Relaxed structures: Zn0.5Cd0.5Se/Cd0.375Mg0.625S0.1875Se0.8125 on InP(001)

Each layer is strained to the substrate's lattice, and an alloy is one quasirandom cell.

Bulk Cd0.375Mg0.625S0.1875Se0.8125, strained in its (001) plane (6 Cd, 10 Mg, 3 S and 13 Se atoms), relaxed in r2SCAN+rVV10:
32
Lattice="8.3226 0 0 0 8.3226 0 0 0 12.0745" pbc="T T T"
Mg 0.007 4.172 0.737
Mg 4.153 4.164 0.747
Cd 0.073 8.295 0.757
Cd 4.096 8.306 0.777
Se 6.25 4.149 2.219
Se 2.073 4.216 2.246
Se 6.255 0.009 2.283
S 2.074 8.286 2.331
Mg 2.079 6.299 3.74
Cd 2.025 2.06 3.78
Cd 6.311 2.091 3.885
Cd 6.249 6.229 3.857
Se 0.093 6.259 5.35
Se 4.073 6.262 5.339
S 0.037 2.056 5.398
Se 4.135 2.066 5.374
Mg 0.018 4.104 6.742
Mg 0.068 0.047 6.826
Mg 4.122 4.168 6.8
Mg 4.084 8.32 6.864
Se 6.248 4.214 8.217
Se 6.248 8.278 8.24
S 2.069 0.006 8.297
Se 2.057 4.154 8.292
Mg 2.08 2.023 9.713
Mg 2.08 6.299 9.714
Cd 6.243 2.088 9.794
Mg 6.244 6.242 9.782
Se 0.022 6.195 11.24
Se 4.142 6.199 11.25
Se 0.082 2.114 11.301
Se 4.081 2.114 11.301

A superlattice of the two layers (23 Cd, 13 Mg, 5 S, 43 Se and 12 Zn atoms), relaxed in r2SCAN:
96
Lattice="8.3226 0 0 0 8.3226 0 0 0 35.7029" pbc="T T T"
Zn 0.03 0.091 0.749
Cd 0.048 4.106 0.772
Cd 4.131 0.013 0.854
Cd 4.115 4.159 0.855
Se 6.382 0.117 2.218
Se 1.937 0.014 2.326
Se 6.265 4.069 2.352
Se 2.056 4.169 2.48
Zn 2.042 2.046 3.738
Zn 6.289 2.051 3.722
Zn 2.029 6.294 3.737
Cd 6.306 6.297 3.757
Se 4.166 1.965 5.005
Se 0.002 2.083 5.141
Se 4.045 6.357 5.125
Se 0.131 6.243 5.28
Zn 0.035 0.042 6.537
Zn 4.123 0.039 6.518
Cd 4.114 4.12 6.539
Zn 0.035 4.12 6.554
Se 6.239 0.005 7.797
Se 2.082 0.124 7.925
Se 6.353 4.165 7.941
Se 1.957 4.05 8.071
Zn 2.046 2.036 9.466
Cd 6.301 2.03 9.482
Cd 2.035 6.299 9.465
Cd 6.3 6.301 9.477
Se 4.051 2.061 10.858
Se 0.133 1.933 11.012
Se 4.166 6.247 11.002
Se 0.008 6.372 11.156
Cd 0.039 4.107 12.508
Cd 4.112 4.104 12.511
Zn 0.046 0.036 12.588
Cd 4.11 0.043 12.552
Se 6.339 0.13 13.977
Se 1.982 0.001 14.12
Se 6.236 4.028 14.051
Se 2.077 4.157 14.17
Cd 6.241 6.266 15.447
Zn 2.059 2.069 15.482
Zn 6.263 2.055 15.491
Zn 2.056 6.25 15.483
Se 4.154 2.094 16.811
Se 0.006 2.115 16.853
Se 0.095 6.192 16.933
Se 4.045 6.21 16.914
Cd 0.077 0.015 18.443
Mg 0.016 4.132 18.423
Mg 4.136 4.119 18.385
Cd 4.074 0.029 18.451
Se 6.243 0.016 19.944
Se 6.234 4.136 19.86
Se 2.082 4.175 19.911
S 2.07 8.301 20.016
Mg 2.076 6.281 21.375
Cd 2.032 2.054 21.487
Cd 6.3 2.095 21.55
Cd 6.242 6.22 21.496
Se 0.093 6.255 22.981
Se 4.064 6.259 22.974
S 0.025 2.062 23.066
Se 4.145 2.063 23.061
Mg 0.03 4.117 24.388
Mg 4.137 4.186 24.446
Mg 0.079 0.039 24.456
Mg 4.085 8.297 24.516
Se 6.259 4.223 25.848
Se 2.069 4.153 25.918
S 2.07 8.322 25.925
Se 6.256 8.271 25.867
Mg 2.088 2.019 27.326
Mg 2.079 6.294 27.326
Cd 6.235 2.09 27.411
Mg 6.243 6.243 27.408
Se 0.025 6.192 28.832
Se 0.088 2.116 28.898
Se 4.074 2.126 28.921
Se 4.136 6.191 28.854
Mg 0.03 4.177 30.391
Mg 4.131 4.176 30.442
Cd 0.068 8.291 30.415
Cd 4.09 8.301 30.446
Se 6.255 0.004 31.937
Se 2.052 4.232 31.94
Se 6.269 4.151 31.862
S 2.064 8.259 31.987
Cd 2.004 2.035 33.418
Mg 2.05 6.311 33.441
Cd 6.342 2.094 33.528
Cd 6.277 6.222 33.506
Se 4.137 2.091 34.952
Se 4.092 6.242 34.959
S 0.049 1.979 35.06
Se 0.073 6.362 35.07
